Relaxed structures: BaPd2GeAs

One point defect at a time was put into BaPd2GeAs: Ge-on-As antisite; Pd vacancy (5-fold site). The perfect cell has 30 atoms. Its lattice was held, and the atoms relaxed.

BaPd2GeAs (I4/mmm), relaxed in PBEsol:
{"group": "I4/mmm", "cell": {"a": 4.395, "c": 21.045}, "sites": [["As", "4e", 0, 0, 0.4332], ["Ba", "4e", 0, 0, 0.122], ["Ge", "4d", 0, 0.5, 0.25], ["Pd", "4c", 0, 0.5, 0], ["Pd", "4e", 0, 0, 0.31]]}

BaPd2GeAs (I4/mmm), relaxed in r2SCAN+rVV10:
{"group": "I4/mmm", "cell": {"a": 4.426, "c": 21.158}, "sites": [["As", "4e", 0, 0, 0.4336], ["Ba", "4e", 0, 0, 0.1221], ["Ge", "4d", 0, 0.5, 0.25], ["Pd", "4c", 0, 0.5, 0], ["Pd", "4e", 0, 0, 0.3087]]}

A neutral Ge-on-As antisite in BaPd2GeAs (I4/mmm), 30-atom cell, relaxed in r2SCAN:
{"group": "Fmm2", "cell": {"a": 6.291, "b": 18.873, "c": 21.295}, "sites": [["As", "4a", 0, 0, 0.5629], ["As", "8c", 0, 0.1665, 0.9341], ["As", "8c", 0, 0.1696, 0.0675], ["Ba", "4a", 0, 0, 0.1203], ["Ba", "4a", 0, 0, 0.8768], ["Ba", "8c", 0, 0.1649, 0.6222], ["Ba", "8c", 0, 0.1679, 0.378], ["Ge", "4a", 0, 0, 0.4373], ["Ge", "8b", 0.25, 0.25, 0.2491], ["Ge", "16e", 0.2456, 0.0826, 0.2506], ["Pd", "4a", 0, 0, 0.3114], ["Pd", "4a", 0, 0, 0.6927], ["Pd", "8b", 0.25, 0.25, 0.0008], ["Pd", "8c", 0, 0.1663, 0.1913], ["Pd", "8c", 0, 0.1665, 0.807], ["Pd", "16e", 0.2478, 0.0838, 0.9991]]}

A neutral Ge-on-As antisite in BaPd2GeAs (I4/mmm), 30-atom cell, relaxed in PBEsol:
{"group": "Fmm2", "cell": {"a": 6.216, "b": 18.647, "c": 21.045}, "sites": [["As", "4a", 0, 0, 0.5643], ["As", "8c", 0, 0.1668, 0.9332], ["As", "8c", 0, 0.1689, 0.068], ["Ba", "4a", 0, 0, 0.121], ["Ba", "4a", 0, 0, 0.877], ["Ba", "8c", 0, 0.1655, 0.6222], ["Ba", "8c", 0, 0.1675, 0.3777], ["Ge", "4a", 0, 0, 0.4356], ["Ge", "8b", 0.25, 0.25, 0.2496], ["Ge", "16e", 0.2487, 0.0827, 0.2503], ["Pd", "4a", 0, 0, 0.3118], ["Pd", "4a", 0, 0, 0.6894], ["Pd", "8b", 0.25, 0.25, 0.0005], ["Pd", "8c", 0, 0.1663, 0.1902], ["Pd", "8c", 0, 0.1665, 0.8095], ["Pd", "16e", 0.2482, 0.0839, 0.9995]]}

A neutral Ge-on-As antisite in BaPd2GeAs (I4/mmm), 30-atom cell, relaxed in r2SCAN+rVV10:
{"group": "Fmm2", "cell": {"a": 6.26, "b": 18.779, "c": 21.158}, "sites": [["As", "4a", 0, 0, 0.4366], ["As", "8c", 0, 0.1666, 0.0665], ["As", "8c", 0, 0.1695, 0.9322], ["Ba", "4a", 0, 0, 0.1231], ["Ba", "4a", 0, 0, 0.8795], ["Ba", "8c", 0, 0.1651, 0.3777], ["Ba", "8c", 0, 0.1678, 0.6222], ["Ge", "4a", 0, 0, 0.5632], ["Ge", "8b", 0.25, 0.25, 0.2508], ["Ge", "16e", 0.2464, 0.0825, 0.7495], ["Pd", "4a", 0, 0, 0.3084], ["Pd", "4a", 0, 0, 0.6882], ["Pd", "8b", 0.25, 0.25, 0.4993], ["Pd", "8c", 0, 0.1662, 0.8089], ["Pd", "8c", 0, 0.1664, 0.1924], ["Pd", "16e", 0.248, 0.0839, 0.0008]]}

A neutral Pd vacancy (5-fold site) in BaPd2GeAs (I4/mmm), 30-atom cell, relaxed in r2SCAN:
{"group": "Fmm2", "cell": {"a": 6.291, "b": 18.873, "c": 21.295}, "sites": [["As", "4a", 0, 0, 0.4392], ["As", "4a", 0, 0, 0.5639], ["As", "8c", 0, 0.1677, 0.9334], ["As", "8c", 0, 0.1684, 0.0663], ["Ba", "4a", 0, 0, 0.1162], ["Ba", "4a", 0, 0, 0.8795], ["Ba", "8c", 0, 0.1659, 0.3757], ["Ba", "8c", 0, 0.166, 0.6243], ["Ge", "8b", 0.25, 0.25, 0.2492], ["Ge", "16e", 0.2264, 0.0734, 0.2531], ["Pd", "4a", 0, 0, 0.6911], ["Pd", "8b", 0.25, 0.25, 0.4997], ["Pd", "8c", 0, 0.1602, 0.8014], ["Pd", "8c", 0, 0.1632, 0.1927], ["Pd", "16e", 0.2482, 0.0858, 0.5004]]}

A neutral Pd vacancy (5-fold site) in BaPd2GeAs (I4/mmm), 30-atom cell, relaxed in PBEsol:
{"group": "Fmm2", "cell": {"a": 6.216, "b": 18.647, "c": 21.045}, "sites": [["As", "4a", 0, 0, 0.4372], ["As", "4a", 0, 0, 0.5649], ["As", "8c", 0, 0.1679, 0.9323], ["As", "8c", 0, 0.1679, 0.0671], ["Ba", "4a", 0, 0, 0.117], ["Ba", "4a", 0, 0, 0.8796], ["Ba", "8c", 0, 0.1655, 0.3758], ["Ba", "8c", 0, 0.1665, 0.6238], ["Ge", "8b", 0.25, 0.25, 0.2497], ["Ge", "16e", 0.232, 0.0752, 0.2529], ["Pd", "4a", 0, 0, 0.689], ["Pd", "8b", 0.25, 0.25, 0.4995], ["Pd", "8c", 0, 0.161, 0.8055], ["Pd", "8c", 0, 0.1634, 0.191], ["Pd", "16e", 0.2476, 0.0857, 0.5002]]}

A neutral Pd vacancy (5-fold site) in BaPd2GeAs (I4/mmm), 30-atom cell, relaxed in r2SCAN+rVV10:
{"group": "Fmm2", "cell": {"a": 6.26, "b": 18.779, "c": 21.158}, "sites": [["As", "4a", 0, 0, 0.4358], ["As", "4a", 0, 0, 0.5618], ["As", "8c", 0, 0.1678, 0.0673], ["As", "8c", 0, 0.1684, 0.9332], ["Ba", "4a", 0, 0, 0.1204], ["Ba", "4a", 0, 0, 0.8839], ["Ba", "8c", 0, 0.1658, 0.3755], ["Ba", "8c", 0, 0.1659, 0.6243], ["Ge", "8b", 0.25, 0.25, 0.2506], ["Ge", "16e", 0.2256, 0.0732, 0.7466], ["Pd", "4a", 0, 0, 0.3093], ["Pd", "8b", 0.25, 0.25, 0.0003], ["Pd", "8c", 0, 0.1601, 0.1979], ["Pd", "8c", 0, 0.1632, 0.8078], ["Pd", "16e", 0.2479, 0.0859, 0.4997]]}
